Relaxed structures from a DFT study of Y in place of Zr at the 180° domain wall on (010) in polar orthorhombic (Pca21) ZrO2

They can include metastable forms and reference structures, such as a clean host or a free molecule. Learned potentials proposed many of the starting structures, and made any amorphous part.

The defect with the wall at one place (O112YZr55, charge -1), relaxed in r2SCAN+rVV10:
168
Lattice="5.0826 5.2714 0 -5.0826 5.2714 0 0.0007 0.0002 35.3542" pbc="T T T"
O -1.226 1.376 0.223
O -3.767 6.528 0.223
O 1.316 6.528 0.223
O -1.226 6.647 0.222
Zr 0.076 2.809 1.161
Zr -2.465 5.095 1.161
Zr 2.617 5.095 1.161
Zr 0.076 8.081 1.161
O -3.112 3.306 2.129
O 1.971 3.306 2.129
O -0.571 4.598 2.129
O -0.571 9.869 2.129
O -0.56 1.96 2.896
O -3.101 5.945 2.896
O 1.982 5.945 2.896
O -0.56 7.231 2.896
Zr 0.1 0.166 3.868
Zr 0.1 5.438 3.868
Zr -2.441 7.738 3.868
Zr 2.642 7.738 3.868
O -1.165 3.865 4.833
O -3.706 4.04 4.833
O 1.377 4.04 4.834
O -1.165 9.136 4.833
O -1.171 1.228 5.234
O -1.171 6.499 5.234
O -3.713 6.677 5.234
O 1.37 6.677 5.234
Zr 0.095 2.799 6.22
Zr -2.446 5.105 6.22
Zr 2.637 5.106 6.22
Zr 0.095 8.071 6.22
O -3.136 3.327 7.196
O 1.947 3.327 7.197
O -0.595 4.578 7.198
O -0.594 9.85 7.196
O -0.602 1.938 7.915
O -3.144 5.967 7.914
O 1.939 5.968 7.914
O -0.603 7.209 7.914
Zr 0.09 0.161 8.925
Zr 0.09 5.434 8.925
Zr -2.452 7.742 8.925
Zr 2.631 7.744 8.925
O -1.167 3.857 9.887
O -3.708 4.048 9.883
O 1.374 4.049 9.884
O -1.168 9.127 9.881
O 1.359 1.409 10.277
O -1.183 6.494 10.274
O 3.9 6.497 10.273
O 1.359 6.682 10.274
Zr 0.089 2.8 11.281
Zr -2.452 5.105 11.284
Zr 2.632 5.107 11.28
Zr 0.089 8.071 11.281
O -3.143 3.322 12.244
O 1.941 3.324 12.241
O -0.592 9.859 12.231
O -0.603 4.578 12.252
O -0.616 1.937 12.963
O -3.161 5.961 12.97
O 1.919 5.969 12.962
O -0.625 7.201 12.957
Zr 0.065 0.158 13.988
Zr 0.074 5.441 13.989
Zr -2.48 7.739 13.983
Zr 2.614 7.743 13.987
O -1.191 3.87 14.939
O -3.731 4.034 14.937
O 1.352 4.038 14.93
O -1.198 9.135 14.87
O 1.338 1.396 15.346
O -1.198 6.521 15.336
O 3.875 6.509 15.315
O 1.344 6.679 15.33
Zr 0.071 2.807 16.343
Zr -2.455 5.106 16.338
Zr 2.612 5.097 16.333
Zr 0.065 8.092 16.329
O -0.662 9.835 17.183
O 1.917 3.329 17.322
O -3.182 3.367 17.34
O -0.572 4.629 17.274
O -0.669 2.018 18.01
O -3.003 6 18.038
O 1.95 5.966 18.056
O -0.546 7.264 18.085
Y 0.099 0.139 19.025
Zr 0.082 5.441 19.035
Zr -2.444 7.745 19.056
Zr 2.618 7.74 19.062
O -1.163 3.895 20.005
O 1.359 4.037 20.022
O -3.673 3.967 20.092
O -1.209 9.093 20.1
O -1.16 6.493 20.433
O 1.352 6.636 20.438
O -1.216 1.312 20.506
O -3.673 6.696 20.472
Zr 0.093 2.801 21.383
Zr -2.44 5.098 21.39
Zr 2.642 5.103 21.39
Zr 0.107 8.061 21.399
O -3.098 3.31 22.418
O 1.971 3.327 22.403
O -0.564 4.593 22.381
O -0.546 9.874 22.386
O -0.536 1.976 23.18
O -3.089 5.936 23.164
O 1.986 5.94 23.161
O -0.56 7.233 23.162
Zr 0.098 0.175 24.098
Zr 0.094 5.443 24.097
Zr -2.455 7.73 24.096
Zr 2.642 7.727 24.107
O -3.743 3.896 25.076
O 1.337 3.899 25.074
O -1.201 4.008 25.07
O -1.204 9.276 25.065
O -1.171 1.247 25.521
O -1.172 6.522 25.513
O 1.367 6.648 25.513
O -3.713 6.652 25.516
Zr 0.062 2.808 26.428
Zr -2.479 5.096 26.427
Zr 2.604 5.093 26.427
Zr 0.061 8.079 26.425
O -1.834 3.307 27.419
O -4.377 4.595 27.421
O 0.708 4.594 27.422
O -1.834 8.578 27.419
O 0.685 1.963 28.191
O -1.857 5.94 28.191
O 3.224 5.939 28.192
O 0.685 7.235 28.189
Zr 0.028 0.168 29.135
Zr 0.029 5.44 29.135
Zr -2.513 7.735 29.135
Zr 2.569 7.734 29.134
O 1.301 3.872 30.118
O -1.24 4.031 30.117
O 3.842 4.031 30.117
O 1.301 9.143 30.118
O -1.25 1.398 30.532
O -3.791 6.506 30.532
O 1.291 6.506 30.532
O -1.25 6.669 30.532
Zr 0.028 2.803 31.48
Zr -2.513 5.101 31.48
Zr 2.569 5.101 31.48
Zr 0.028 8.075 31.481
O -1.858 3.309 32.459
O -4.4 4.595 32.458
O 0.683 4.595 32.458
O -1.858 8.58 32.459
O 0.688 1.965 33.23
O -1.853 5.939 33.23
O 3.229 5.939 33.23
O 0.688 7.237 33.23
Zr 0.045 0.174 34.188
Zr 0.045 5.446 34.188
Zr -2.496 7.73 34.188
Zr 2.586 7.73 34.188
O -1.195 3.893 35.134
O -3.737 4.011 35.134
O 1.346 4.011 35.134
O -1.195 9.165 35.134
